Relaxed structures: P63/mmc Sr(0001) on Cmcm ZrSi2(001)

7 cells of Sr(0001) on 4 of ZrSi2(001), with [1-100] along [100]; the film is strained by −0.6% and −1.0% in the plane and +0.2% along its normal. The learned potential PET-MAD placed the film on the substrate, for up to three pairs of terminations. DFT then relaxed up to 6 Å on each side of the interface, with the rest of the substrate held and the rest of the film rigid, and the same atoms of each slab alone.

The interface (Si56Sr28Zr28), relaxed in r2SCAN+rVV10:
112
Lattice="7.3641 0 0 3.682 14.8114 0 0 0 38.4" pbc="T T F"
Si 3.686 6.881 7.092
Si 7.368 6.881 7.092
Si 5.527 14.287 7.092
Si 9.209 14.287 7.092
Zr 3.683 1.543 7.334
Zr 7.365 1.543 7.334
Zr 5.524 8.949 7.334
Zr 9.206 8.949 7.334
Si 1.845 3.62 7.402
Si 5.527 3.62 7.402
Si 3.686 11.025 7.402
Si 7.368 11.025 7.402
Si 3.684 3.703 9.047
Si 7.366 3.703 9.047
Zr 1.842 5.862 9.013
Zr 5.524 5.862 9.013
Si 5.525 11.108 9.047
Si 9.207 11.108 9.047
Zr 3.683 13.268 9.013
Zr 7.365 13.268 9.013
Si 1.842 0.728 9.088
Si 5.524 0.728 9.088
Si 3.683 8.134 9.088
Si 7.365 8.134 9.088
Zr 3.683 1.568 10.928
Zr 7.365 1.568 10.928
Si 1.844 3.712 10.946
Si 5.526 3.712 10.946
Si 3.683 6.602 10.904
Si 7.365 6.602 10.904
Zr 5.524 8.974 10.928
Zr 9.206 8.974 10.928
Si 3.685 11.118 10.946
Si 7.367 11.118 10.946
Si 5.524 14.007 10.904
Si 9.206 14.007 10.904
Si 1.841 0.77 12.741
Si 5.523 0.77 12.741
Si 3.682 3.704 12.741
Si 7.364 3.704 12.741
Zr 1.841 5.84 12.741
Zr 5.523 5.84 12.741
Si 3.682 8.176 12.741
Si 7.364 8.176 12.741
Si 5.523 11.11 12.741
Si 9.205 11.11 12.741
Zr 3.682 13.246 12.741
Zr 7.364 13.246 12.741
Zr 3.681 1.556 14.548
Zr 7.366 1.556 14.547
Si 1.839 3.71 14.569
Si 5.52 3.715 14.561
Si 3.685 6.631 14.582
Si 7.364 6.613 14.573
Zr 5.522 8.962 14.583
Zr 9.208 8.96 14.581
Si 3.683 11.123 14.596
Si 7.361 11.123 14.595
Si 5.522 14.012 14.6
Si 9.207 14.017 14.603
Si 5.523 0.809 16.335
Si 1.838 0.771 16.36
Si 3.708 3.732 16.409
Si 7.338 3.738 16.403
Zr 1.852 5.868 16.436
Zr 5.517 5.878 16.448
Si 3.684 8.134 16.419
Si 7.364 8.121 16.388
Si 5.517 11.104 16.486
Si 9.215 11.107 16.456
Zr 3.679 13.27 16.528
Zr 7.367 13.28 16.521
Si 1.842 3.578 18.015
Zr 3.678 1.588 18.075
Zr 7.369 1.594 18.073
Zr 5.566 8.914 18.139
Zr 9.162 8.918 18.102
Si 7.4 10.974 18.139
Si 5.519 3.657 18.16
Si 3.658 10.938 18.221
Si 7.399 6.782 18.332
Si 9.205 14.435 18.321
Si 3.661 6.833 18.42
Si 5.516 14.365 18.359
Sr 5.589 12.134 20.373
Sr 1.87 5.262 20.524
Sr 9.217 12.451 20.454
Sr 5.602 5.748 20.559
Sr 1.82 1.275 21.125
Sr 5.504 1.903 21.054
Sr 3.433 8.932 21.052
Sr 7.177 8.94 23.484
Sr 7.185 13.258 24.246
Sr 7.206 4.602 24.307
Sr 3.523 6.777 24.438
Sr 3.519 11.091 24.426
Sr 7.157 0.365 24.502
Sr 3.507 2.68 24.518
Sr 2.327 0.472 27.905
Sr 6.008 2.587 27.905
Sr 2.326 4.703 27.905
Sr 6.008 6.819 27.905
Sr 2.326 8.935 27.905
Sr 6.008 11.051 27.905
Sr 9.691 13.167 27.905
Sr 7.249 0.475 31.363
Sr 3.567 2.59 31.363
Sr 7.249 4.706 31.363
Sr 3.567 6.822 31.363
Sr 7.249 8.938 31.363
Sr 3.567 11.054 31.363
Sr 7.249 13.17 31.363

The strained slab of P63/mmc Sr(0001) alone (Sr28), relaxed in r2SCAN+rVV10:
28
Lattice="7.3641 0 0 3.682 14.8114 0 0 0 24" pbc="T T F"
Sr 2.274 0.463 6.782
Sr 5.956 2.579 6.782
Sr 2.274 4.695 6.782
Sr 5.956 6.811 6.782
Sr 2.274 8.927 6.782
Sr 5.956 11.043 6.782
Sr 9.638 13.159 6.782
Sr 7.189 0.453 10.239
Sr 3.507 2.569 10.239
Sr 7.189 4.685 10.239
Sr 3.506 6.801 10.239
Sr 7.189 8.917 10.239
Sr 3.506 11.033 10.239
Sr 7.189 13.148 10.239
Sr 2.261 0.457 13.76
Sr 5.943 2.572 13.76
Sr 2.261 4.688 13.76
Sr 5.943 6.804 13.76
Sr 2.261 8.92 13.76
Sr 5.943 11.036 13.76
Sr 9.625 13.152 13.76
Sr 7.183 0.459 17.218
Sr 3.501 2.575 17.218
Sr 7.183 4.691 17.218
Sr 3.501 6.807 17.218
Sr 7.183 8.923 17.218
Sr 3.501 11.039 17.218
Sr 7.183 13.155 17.218
